Relaxed point defects in GaN (P63mc)

Each is one defect in a periodic cell, named by the atoms that it adds and removes. Nearby atoms may have rearranged, and its site needn't be the most stable one. Unless it was free, the lattice is the bulk crystal's, which may come from another functional.

Pt in place of one Ga atom (Ga35N36Pt, charge +1, atomic moments summing to 1.7 μB), loosely relaxed in r2SCAN:
72
Lattice="9.5494 0 0 4.7747 8.27 0 0 0 10.3666" pbc="T T T"
Ga 3.209 1.844 0.021
Ga 4.76 4.584 0.003
Ga 7.908 4.631 0.023
Ga 11.158 4.612 0.02
Ga 6.374 7.285 0.024
Ga 9.551 7.35 0.004
N 6.396 1.842 1.941
N 9.56 7.353 1.95
N 12.754 7.369 1.941
N 3.211 1.839 1.957
N 4.779 4.593 1.95
N 7.964 4.602 1.962
N 11.159 4.612 1.957
N 6.38 7.347 1.962
N 9.629 1.879 2.057
Ga 1.659 0.897 2.631
Ga 4.801 0.917 2.591
Ga 7.97 0.923 2.601
Ga 3.193 3.677 2.604
Ga 6.372 3.682 2.596
Ga 9.567 3.738 2.629
Ga 4.786 6.428 2.595
Ga 7.973 6.438 2.607
Ga 11.156 6.45 2.591
N 4.787 0.921 4.538
N 7.978 0.928 4.546
N 6.372 3.684 4.54
N 4.786 6.43 4.539
N 11.151 6.439 4.538
N 1.611 0.916 4.567
N 3.189 3.678 4.551
N 9.558 3.691 4.566
N 7.969 6.437 4.55
Ga 3.202 1.843 5.188
Ga 6.37 1.849 5.165
Ga 9.572 1.849 5.177
Ga 4.779 4.596 5.185
Ga 7.956 4.603 5.185
Ga 11.155 4.606 5.188
Ga 6.373 7.343 5.185
Ga 12.745 7.346 5.165
Ga 9.56 7.356 5.182
N 3.18 1.831 7.142
N 6.352 1.842 7.114
N 9.551 1.836 7.14
N 4.765 4.585 7.137
N 7.943 4.594 7.134
N 11.136 4.591 7.143
N 6.361 7.335 7.134
N 9.548 7.347 7.134
N 12.732 7.333 7.114
Ga 1.594 0.899 7.741
Ga 7.939 0.906 7.679
Ga 9.535 3.684 7.74
Ga 4.774 0.913 7.761
Ga 3.176 3.669 7.773
Ga 6.357 3.674 7.767
Ga 4.771 6.42 7.766
Ga 7.958 6.43 7.768
Ga 11.138 6.431 7.762
N 7.889 0.877 9.624
N 1.656 0.828 9.723
N 4.779 0.914 9.72
N 3.166 3.664 9.729
N 6.357 3.68 9.723
N 9.504 3.776 9.718
N 4.776 6.419 9.722
N 7.969 6.437 9.719
N 11.141 6.435 9.719
Pt 9.537 1.828 10.364
Ga 6.348 1.859 10.365
Ga 12.741 7.321 10.364

Pt in place of one Ga atom (Ga35N36Pt, charge +3), loosely relaxed in r2SCAN:
72
Lattice="9.5494 0 0 4.7747 8.27 0 0 0 10.3666" pbc="T T T"
Ga 3.238 1.9 0.046
Ga 6.283 1.894 0.042
Ga 4.775 4.608 0.015
Ga 7.889 4.644 0.032
Ga 11.207 4.631 0.037
Ga 6.361 7.288 0.037
Ga 12.724 7.272 0.04
Ga 9.537 7.358 0.025
N 9.542 1.83 1.924
N 3.179 1.845 1.965
N 6.349 1.846 1.962
N 4.766 4.598 1.957
N 7.944 4.598 1.956
N 11.137 4.594 1.958
N 6.358 7.346 1.96
N 12.722 7.344 1.961
N 9.541 7.354 1.962
Ga 1.646 0.882 2.62
Ga 4.765 0.911 2.623
Ga 7.876 0.879 2.627
Ga 3.184 3.684 2.624
Ga 6.349 3.685 2.62
Ga 9.537 3.749 2.622
Ga 4.767 6.424 2.621
Ga 7.958 6.438 2.619
Ga 11.121 6.435 2.619
N 1.581 0.927 4.547
N 9.544 3.675 4.548
N 4.768 0.923 4.56
N 7.955 0.926 4.55
N 3.181 3.683 4.56
N 6.361 3.684 4.558
N 4.772 6.438 4.559
N 7.954 6.439 4.558
N 11.136 6.437 4.557
Ga 9.543 1.842 5.174
Ga 3.185 1.851 5.182
Ga 6.35 1.853 5.182
Ga 4.77 4.601 5.193
Ga 7.943 4.605 5.183
Ga 11.148 4.602 5.181
Ga 6.361 7.346 5.184
Ga 12.729 7.342 5.181
Ga 9.545 7.356 5.192
N 3.173 1.846 7.143
N 6.348 1.846 7.144
N 9.534 1.836 7.149
N 4.765 4.599 7.143
N 7.944 4.6 7.148
N 11.135 4.597 7.142
N 12.721 7.346 7.142
N 6.355 7.354 7.149
N 9.539 7.355 7.142
Ga 1.594 0.919 7.692
Ga 7.925 0.909 7.679
Ga 9.541 3.692 7.681
Ga 4.761 0.916 7.755
Ga 3.181 3.684 7.766
Ga 6.349 3.684 7.767
Ga 4.764 6.429 7.766
Ga 7.955 6.441 7.761
Ga 11.122 6.436 7.756
N 1.597 0.944 9.737
N 4.758 0.919 9.722
N 7.907 0.907 9.725
N 3.185 3.69 9.724
N 6.364 3.686 9.726
N 9.555 3.694 9.714
N 4.769 6.448 9.727
N 7.959 6.449 9.719
N 11.121 6.439 9.721
Pt 9.508 1.836 10.319

Pt in place of one Ga atom (Ga35N36Pt, charge -1), loosely relaxed in r2SCAN:
72
Lattice="9.5494 0 0 4.7747 8.27 0 0 0 10.3666" pbc="T T T"
Ga 4.775 4.562 0
Ga 12.77 7.345 0.002
Ga 6.334 7.351 0.006
Pt 9.539 1.492 0.427
N 3.174 1.815 1.936
N 6.375 1.816 1.933
N 7.95 4.6 1.949
N 11.145 4.598 1.946
N 4.773 4.567 1.954
N 6.374 7.319 1.971
N 9.549 7.34 1.952
N 12.725 7.318 1.965
N 9.559 1.909 2.37
Ga 1.62 0.869 2.632
Ga 4.775 0.911 2.568
Ga 7.932 0.871 2.622
Ga 3.168 3.658 2.578
Ga 6.378 3.659 2.578
Ga 9.548 3.769 2.641
Ga 4.775 6.409 2.588
Ga 7.959 6.421 2.59
Ga 11.138 6.419 2.587
N 4.78 0.916 4.528
N 3.183 3.669 4.534
N 6.371 3.669 4.534
N 4.778 6.419 4.538
N 7.963 6.433 4.541
N 11.143 6.434 4.54
N 1.623 0.899 4.581
N 7.94 0.901 4.572
N 9.552 3.734 4.588
Ga 9.556 1.859 5.111
Ga 3.198 1.836 5.187
Ga 6.361 1.836 5.184
Ga 4.777 4.582 5.178
Ga 7.951 4.605 5.201
Ga 11.153 4.606 5.202
Ga 6.37 7.334 5.188
Ga 9.552 7.348 5.184
Ga 12.735 7.335 5.184
N 3.189 1.829 7.131
N 6.357 1.83 7.129
N 9.546 1.856 7.068
N 4.772 4.572 7.128
N 7.936 4.599 7.131
N 11.156 4.597 7.133
N 6.357 7.326 7.122
N 9.548 7.341 7.136
N 12.737 7.326 7.12
Ga 1.559 0.917 7.708
Ga 7.986 0.917 7.703
Ga 4.773 0.908 7.779
Ga 3.175 3.666 7.78
Ga 6.368 3.667 7.779
Ga 9.544 3.678 7.793
Ga 4.773 6.41 7.773
Ga 7.95 6.426 7.796
Ga 11.144 6.425 7.793
N 1.597 0.862 9.618
N 7.96 0.86 9.613
N 4.778 0.921 9.729
N 3.178 3.668 9.728
N 6.372 3.669 9.727
N 9.542 3.824 9.664
N 4.778 6.386 9.72
N 7.942 6.461 9.736
N 11.161 6.456 9.736
Ga 3.14 1.829 10.34
Ga 6.412 1.831 10.337
Ga 7.985 4.595 10.347
Ga 11.108 4.585 10.345
Ga 9.551 7.342 10.36

Pt in place of one Ga atom (Ga35N36Pt, charge -3), loosely relaxed in r2SCAN:
72
Lattice="9.5494 0 0 4.7747 8.27 0 0 0 10.3666" pbc="T T T"
Ga 3.066 1.845 0.021
Ga 6.297 7.431 0.021
Pt 10.045 1.551 0.344
N 3.25 1.832 2.011
N 6.353 1.83 1.956
N 4.77 4.587 1.954
N 7.949 4.591 1.956
N 11.138 4.591 1.969
N 6.391 7.278 2.01
N 9.557 7.335 1.958
N 12.725 7.341 1.966
N 9.434 1.893 2.344
Ga 1.563 0.924 2.477
Ga 4.792 0.901 2.593
Ga 7.907 0.902 2.625
Ga 3.179 3.661 2.581
Ga 6.37 3.662 2.58
Ga 9.531 3.712 2.625
Ga 4.772 6.426 2.58
Ga 7.973 6.409 2.591
Ga 11.145 6.419 2.584
N 1.611 0.903 4.529
N 4.791 0.897 4.548
N 3.182 3.689 4.536
N 6.364 3.67 4.545
N 4.758 6.419 4.534
N 7.978 6.418 4.545
N 11.137 6.429 4.549
N 7.914 0.89 4.592
N 9.548 3.722 4.592
Ga 3.193 1.835 5.128
Ga 9.541 1.838 5.096
Ga 6.369 7.337 5.126
Ga 6.354 1.831 5.214
Ga 4.773 4.591 5.189
Ga 7.951 4.598 5.214
Ga 11.144 4.6 5.205
Ga 9.55 7.343 5.211
Ga 12.724 7.338 5.205
N 6.342 1.839 7.146
N 9.521 1.839 7.06
N 3.209 1.858 7.055
N 4.768 4.584 7.134
N 7.934 4.591 7.145
N 11.143 4.593 7.138
N 6.352 7.291 7.051
N 12.722 7.328 7.139
N 9.535 7.346 7.163
Ga 1.585 0.904 7.596
Ga 4.744 0.927 7.822
Ga 7.959 0.919 7.805
Ga 3.173 3.658 7.78
Ga 6.358 3.667 7.803
Ga 9.538 3.651 7.809
Ga 4.772 6.428 7.78
Ga 7.926 6.432 7.822
Ga 11.133 6.421 7.826
N 1.878 0.732 9.384
N 7.859 0.876 9.678
N 3.189 3.69 9.721
N 6.354 3.675 9.744
N 9.533 3.787 9.678
N 4.757 6.412 9.72
N 4.753 0.943 9.764
N 7.924 6.428 9.759
N 11.139 6.428 9.761
Ga 6.386 1.819 10.357
Ga 4.769 4.593 10.362
Ga 7.978 4.577 10.357
Ga 11.102 4.551 10.363
Ga 9.527 7.357 10.353
Ga 12.745 7.401 10.361

Pt in place of one Ga atom (Ga35N36Pt, charge -2, atomic moments summing to 0.8 μB), loosely relaxed in r2SCAN:
72
Lattice="9.5494 0 0 4.7747 8.27 0 0 0 10.3666" pbc="T T T"
Ga 4.777 4.576 0.002
Ga 6.331 7.385 0.008
Ga 12.769 7.38 0.004
Pt 9.554 1.509 0.458
N 3.186 1.818 1.942
N 6.359 1.82 1.941
N 4.773 4.573 1.958
N 7.952 4.595 1.956
N 11.143 4.594 1.954
N 6.379 7.313 1.979
N 9.549 7.336 1.957
N 12.718 7.312 1.972
N 9.549 1.907 2.475
Ga 1.602 0.889 2.595
Ga 4.773 0.907 2.572
Ga 7.946 0.89 2.587
Ga 3.169 3.655 2.578
Ga 6.377 3.656 2.579
Ga 9.547 3.755 2.649
Ga 4.773 6.418 2.586
Ga 7.959 6.417 2.591
Ga 11.138 6.415 2.589
N 4.778 0.908 4.531
N 3.185 3.668 4.536
N 6.369 3.667 4.537
N 4.777 6.417 4.54
N 7.965 6.426 4.545
N 11.139 6.427 4.545
N 1.633 0.889 4.576
N 7.924 0.889 4.572
N 9.552 3.736 4.606
Ga 9.553 1.843 5.09
Ga 3.196 1.83 5.185
Ga 6.36 1.829 5.184
Ga 4.777 4.582 5.182
Ga 7.951 4.601 5.209
Ga 11.153 4.602 5.209
Ga 6.373 7.334 5.185
Ga 9.552 7.344 5.192
Ga 12.731 7.335 5.185
N 3.198 1.836 7.122
N 6.349 1.834 7.121
N 9.546 1.84 7.063
N 4.773 4.574 7.132
N 7.936 4.593 7.139
N 11.157 4.592 7.14
N 6.36 7.315 7.117
N 9.548 7.338 7.145
N 12.735 7.316 7.118
Ga 1.572 0.911 7.716
Ga 7.973 0.912 7.717
Ga 4.772 0.91 7.794
Ga 3.178 3.662 7.788
Ga 6.366 3.662 7.787
Ga 9.546 3.658 7.795
Ga 4.773 6.414 7.78
Ga 7.948 6.422 7.811
Ga 11.146 6.421 7.81
N 1.683 0.848 9.593
N 7.877 0.85 9.596
N 4.779 0.919 9.738
N 3.187 3.669 9.735
N 6.367 3.67 9.734
N 9.547 3.807 9.664
N 4.777 6.397 9.723
N 7.941 6.443 9.749
N 11.161 6.439 9.75
Ga 3.143 1.821 10.341
Ga 6.413 1.822 10.341
Ga 7.991 4.576 10.353
Ga 11.109 4.571 10.352
Ga 9.551 7.34 10.359

Pt in place of one Ga atom (Ga35N36Pt, atomic moments summing to 2.5 μB), relaxed in r2SCAN:
72
Lattice="9.5494 0 0 4.7747 8.27 0 0 0 10.3666" pbc="T T T"
Ga 3.208 1.848 0.004
Ga 6.354 1.848 0.004
Pt 9.556 1.838 0.03
Ga 7.952 4.611 0.002
Ga 11.162 4.609 0.004
Ga 6.38 7.334 0.003
Ga 12.735 7.333 0.004
N 4.778 4.593 1.948
N 9.554 7.35 1.947
N 3.187 1.836 1.954
N 6.369 1.836 1.953
N 7.963 4.594 1.953
N 11.144 4.593 1.954
N 6.371 7.35 1.953
N 12.735 7.35 1.953
N 9.552 1.835 2.134
Ga 1.617 0.905 2.622
Ga 4.779 0.915 2.587
Ga 7.938 0.905 2.623
Ga 3.187 3.674 2.59
Ga 6.37 3.675 2.589
Ga 9.553 3.699 2.622
Ga 4.779 6.431 2.589
Ga 7.964 6.432 2.588
Ga 11.142 6.432 2.587
N 4.782 0.919 4.537
N 3.193 3.68 4.538
N 6.372 3.68 4.538
N 4.782 6.433 4.538
N 7.966 6.435 4.537
N 11.147 6.436 4.537
N 1.608 0.916 4.57
N 7.956 0.916 4.57
N 9.557 3.689 4.57
Ga 3.199 1.844 5.181
Ga 6.365 1.844 5.181
Ga 9.557 1.841 5.179
Ga 4.782 4.597 5.182
Ga 7.957 4.602 5.183
Ga 11.155 4.603 5.182
Ga 6.374 7.345 5.183
Ga 12.739 7.345 5.182
Ga 9.556 7.354 5.181
N 3.195 1.843 7.124
N 6.359 1.843 7.125
N 9.552 1.835 7.137
N 4.778 4.593 7.134
N 7.951 4.598 7.127
N 11.154 4.597 7.126
N 6.369 7.339 7.127
N 9.554 7.35 7.133
N 12.737 7.338 7.126
Ga 1.606 0.912 7.739
Ga 7.948 0.911 7.738
Ga 9.553 3.687 7.739
Ga 4.777 0.919 7.773
Ga 3.188 3.675 7.772
Ga 6.369 3.675 7.772
Ga 4.778 6.43 7.772
Ga 7.962 6.431 7.775
Ga 11.145 6.43 7.773
N 7.84 0.849 9.668
N 1.722 0.852 9.668
N 4.781 0.92 9.723
N 3.193 3.68 9.726
N 6.373 3.68 9.726
N 9.558 3.818 9.667
N 4.783 6.434 9.726
N 7.969 6.436 9.722
N 11.146 6.435 9.723
Ga 4.782 4.598 10.364
Ga 9.555 7.353 10.361

Pt in place of one Ga atom (Ga35N36Pt, charge +2, atomic moments summing to 0.8 μB), loosely relaxed in r2SCAN:
72
Lattice="9.5494 0 0 4.7747 8.27 0 0 0 10.3666" pbc="T T T"
Ga 3.23 1.855 0.023
Ga 6.34 1.87 0.023
Ga 4.776 4.579 0.006
Ga 7.902 4.647 0.032
Ga 11.199 4.635 0.03
Ga 6.377 7.273 0.025
Ga 12.755 7.286 0.024
Ga 9.555 7.351 0.011
N 9.557 1.878 1.936
N 3.19 1.839 1.954
N 6.371 1.844 1.953
N 4.774 4.589 1.951
N 7.946 4.61 1.961
N 11.153 4.608 1.958
N 6.366 7.346 1.957
N 9.554 7.353 1.953
N 12.744 7.353 1.954
Ga 1.637 0.894 2.601
Ga 4.781 0.914 2.603
Ga 7.92 0.9 2.606
Ga 3.189 3.679 2.61
Ga 6.361 3.682 2.611
Ga 9.547 3.752 2.608
Ga 4.779 6.419 2.606
Ga 7.966 6.444 2.612
Ga 11.142 6.445 2.608
N 1.59 0.924 4.539
N 4.782 0.921 4.547
N 7.974 0.926 4.543
N 9.555 3.678 4.543
N 4.782 6.429 4.546
N 11.148 6.438 4.55
N 3.188 3.677 4.552
N 6.371 3.678 4.552
N 7.967 6.438 4.551
Ga 3.195 1.844 5.176
Ga 6.367 1.846 5.178
Ga 9.558 1.847 5.181
Ga 4.779 4.594 5.189
Ga 7.955 4.602 5.18
Ga 11.154 4.601 5.18
Ga 6.37 7.342 5.173
Ga 12.743 7.343 5.173
Ga 9.556 7.355 5.187
N 3.187 1.832 7.135
N 6.37 1.835 7.138
N 4.774 4.583 7.139
N 7.954 4.594 7.138
N 11.145 4.593 7.139
N 6.366 7.333 7.127
N 9.554 7.348 7.137
N 12.741 7.339 7.129
N 9.557 1.838 7.159
Ga 1.613 0.892 7.707
Ga 7.951 0.9 7.697
Ga 9.548 3.698 7.722
Ga 4.779 0.91 7.757
Ga 3.185 3.67 7.766
Ga 6.365 3.674 7.767
Ga 4.779 6.416 7.765
Ga 7.965 6.432 7.762
Ga 11.142 6.433 7.757
N 1.647 0.835 9.707
N 4.79 0.914 9.719
N 7.941 0.877 9.71
N 3.178 3.666 9.724
N 6.376 3.675 9.723
N 9.53 3.782 9.74
N 4.785 6.414 9.723
N 7.976 6.443 9.715
N 11.148 6.445 9.718
Pt 9.566 1.861 10.301
